Relaxed structures: R-3m NaHoS2(10-14) on I222 Ag2BaSnSe4(100)

2 cells of NaHoS2(10-14) on 1 of Ag2BaSnSe4(100), with [1-210] along [010]; the film is strained by +4.8% and −4.9% in the plane and −0.1% along its normal. The learned potential PET-MAD placed the film on the substrate, for up to three pairs of terminations. DFT then relaxed up to 6 Å on each side of the interface, with the rest of the substrate held and the rest of the film rigid, and the same atoms of each slab alone.

The interface (14 Ag, 7 Ba, 14 Ho, 14 Na, 28 S, 28 Se and 7 Sn atoms), relaxed in r2SCAN+rVV10:
112
Lattice="7.4785 0 0 0 8.3494 0 0 0 57.6" pbc="T T F"
Se 5.195 1.604 6.768
Se 2.285 6.756 6.757
Sn 3.742 0.001 8.043
Ag 7.217 1.431 8.413
Ba 3.734 4.177 8.441
Ag 0.267 6.921 8.409
Se 2.149 1.387 9.562
Se 5.33 6.962 9.562
Se 5.931 2.729 10.454
Se 1.544 5.63 10.457
Ag 3.682 1.622 11.775
Sn 0 4.176 11.825
Ag 3.792 6.744 11.771
Ba 7.478 0.001 11.929
Se 1.479 2.722 13.3
Se 6 5.627 13.3
Se 5.218 1.453 13.941
Se 2.261 6.897 13.941
Sn 3.739 0 15.405
Ag 0 2.683 15.405
Ba 3.739 4.175 15.405
Ag 0 5.667 15.405
Se 2.261 1.453 16.87
Se 5.218 6.897 16.87
Se 6 2.722 17.51
Se 1.479 5.627 17.51
Ba 0 0 18.975
Ag 3.739 1.492 18.975
Sn 0 4.175 18.975
Ag 3.739 6.858 18.975
Se 1.479 2.722 20.439
Se 6 5.627 20.439
Se 5.218 1.453 21.079
Se 2.261 6.897 21.079
Sn 3.739 0 22.544
Ag 0 2.683 22.544
Ba 3.739 4.175 22.544
Ag 0 5.667 22.544
Se 2.261 1.453 24.009
Se 5.218 6.897 24.009
Se 6 2.722 24.649
Se 1.479 5.627 24.649
Ba 7.475 8.347 25.996
Sn 7.475 4.177 26.129
Ag 3.765 1.651 26.164
Ag 3.719 6.701 26.152
Se 1.568 2.767 27.517
Se 5.895 5.565 27.525
Se 5.228 1.476 28.395
Se 2.251 6.824 28.366
Ag 0.142 1.435 29.391
Ag 7.355 6.894 29.375
Sn 3.71 8.336 29.844
Ba 3.678 4.148 29.965
Se 5.377 6.835 31.022
Se 2.079 1.428 31.081
S 3.433 4.378 33.34
S 7.184 4.332 33.657
Na 1.577 2.106 33.886
Na 5.332 2.087 33.862
Ho 5.323 6.226 33.883
Ho 1.566 6.189 34.008
S 3.437 8.143 33.998
S 7.226 8.159 33.967
Na 3.467 4.052 36.648
Na 7.179 4.059 36.609
S 1.59 6.248 36.629
S 5.321 6.27 36.598
S 1.587 1.852 36.74
S 5.324 1.852 36.727
Ho 3.462 8.241 36.664
Ho 7.188 8.246 36.659
S 3.456 8.282 39.394
S 7.195 8.282 39.394
Ho 1.586 1.912 39.465
Ho 5.325 1.912 39.465
S 3.455 3.895 39.539
S 7.194 3.895 39.539
Na 1.586 6.087 39.466
Na 5.325 6.087 39.466
S 1.586 1.965 42.191
S 5.325 1.965 42.191
Ho 3.455 3.945 42.262
Ho 7.195 3.945 42.262
S 1.585 5.928 42.336
S 5.324 5.928 42.336
Na 3.455 8.12 42.263
Na 7.195 8.12 42.263
S 3.456 3.997 44.989
S 7.195 3.997 44.989
Na 1.586 1.803 45.06
Na 5.325 1.803 45.06
Ho 1.586 5.977 45.059
Ho 5.325 5.977 45.059
S 3.455 7.96 45.133
S 7.194 7.96 45.133
S 1.586 6.044 47.811
S 5.325 6.044 47.811
S 1.585 1.639 47.88
S 5.325 1.639 47.88
Na 3.455 3.859 47.904
Na 7.194 3.859 47.904
Ho 3.456 7.996 47.897
Ho 7.195 7.996 47.897
Ho 1.586 1.805 50.525
Ho 5.326 1.805 50.525
S 3.458 8.16 50.634
S 7.197 8.16 50.634
Na 1.589 5.837 50.694
Na 5.329 5.837 50.694
S 3.458 3.656 50.81
S 7.197 3.656 50.81

The strained slab of R-3m NaHoS2(10-14) alone (14 Ho, 14 Na and 28 S atoms), relaxed in r2SCAN+rVV10:
56
Lattice="7.4785 0 0 0 8.3494 0 0 0 30.24" pbc="T T F"
S 3.454 4.288 6.604
S 7.194 4.288 6.604
Na 1.585 2.091 6.699
Na 5.324 2.087 6.699
S 3.455 8.093 6.774
S 7.194 8.093 6.774
Ho 1.584 6.122 6.897
Ho 5.324 6.122 6.897
Na 3.455 4.051 9.49
Na 7.194 4.051 9.489
S 1.585 6.29 9.513
S 5.324 6.29 9.513
Ho 3.454 8.268 9.502
Ho 7.193 8.268 9.502
S 1.585 1.854 9.584
S 5.324 1.854 9.584
S 3.455 8.299 12.249
S 7.194 8.299 12.249
Ho 1.585 1.93 12.32
Ho 5.324 1.93 12.32
Na 1.585 6.105 12.321
Na 5.324 6.105 12.321
S 3.454 3.913 12.394
S 7.193 3.913 12.394
S 1.585 1.982 15.046
S 5.324 1.982 15.046
Ho 3.454 3.962 15.117
Ho 7.194 3.962 15.117
Na 3.454 8.137 15.118
Na 7.194 8.137 15.118
S 1.584 5.945 15.191
S 5.323 5.945 15.191
S 3.455 4.015 17.844
S 7.194 4.015 17.844
Na 1.585 1.821 17.916
Na 5.324 1.821 17.916
Ho 1.585 5.995 17.915
Ho 5.324 5.995 17.915
S 3.454 7.978 17.989
S 7.193 7.978 17.989
S 1.585 1.657 20.735
S 5.324 1.657 20.735
S 1.585 6.061 20.666
S 5.324 6.061 20.666
Na 3.454 3.877 20.759
Na 7.194 3.877 20.759
Ho 3.455 8.013 20.752
Ho 7.194 8.013 20.752
Ho 1.585 1.823 23.38
Ho 5.325 1.823 23.38
Na 1.588 5.855 23.549
Na 5.328 5.855 23.549
S 3.457 8.178 23.49
S 7.196 8.178 23.49
S 3.457 3.673 23.665
S 7.196 3.673 23.665
